Relaxed structures: ZrSSe on ZrSeS

In the stack, the two sheets are strained by up to about 3% to share a cell.

The stack (14 S, 14 Se and 14 Zr atoms), relaxed in r2SCAN+rVV10:
42
Lattice="9.8836 0 0 -4.9418 8.5594 0 0 0 23.3619" pbc="T T F"
Se 2.119 0.409 7
Se 8.471 1.63 7
Se 4.942 2.853 7.002
Se 1.412 4.076 7
Se -2.118 5.298 7
Se 4.236 6.521 7
Se 0.705 7.745 7
Zr 0 0 8.62
Zr 6.353 1.222 8.62
Zr 2.824 2.446 8.62
Zr -0.707 3.668 8.62
Zr 5.648 4.891 8.62
Zr 2.118 6.113 8.62
Zr -1.411 7.337 8.62
S 4.237 0.818 10.008
S 0.7 2.039 10.004
S 7.059 3.262 10.01
S 3.531 4.48 10.008
S 0.001 5.708 10.01
S -3.527 6.932 9.997
S 2.824 8.147 10.004
Se 8.077 0.581 13.358
Se 1.726 1.8 13.358
Se 5.25 3.022 13.351
Se -1.102 4.245 13.352
Se 2.426 5.471 13.354
Se 5.955 6.69 13.365
Se -0.394 7.912 13.353
Zr 0.31 0.17 14.975
Zr 3.84 1.393 14.975
Zr 7.37 2.616 14.975
Zr 1.015 3.838 14.973
Zr 4.545 5.061 14.975
Zr -1.807 6.284 14.974
Zr 1.722 7.506 14.975
S 5.958 0.986 16.363
S -0.395 2.209 16.361
S 3.134 3.43 16.362
S 6.664 4.654 16.361
S 0.31 5.875 16.361
S 3.839 7.099 16.363
S -2.514 8.322 16.362
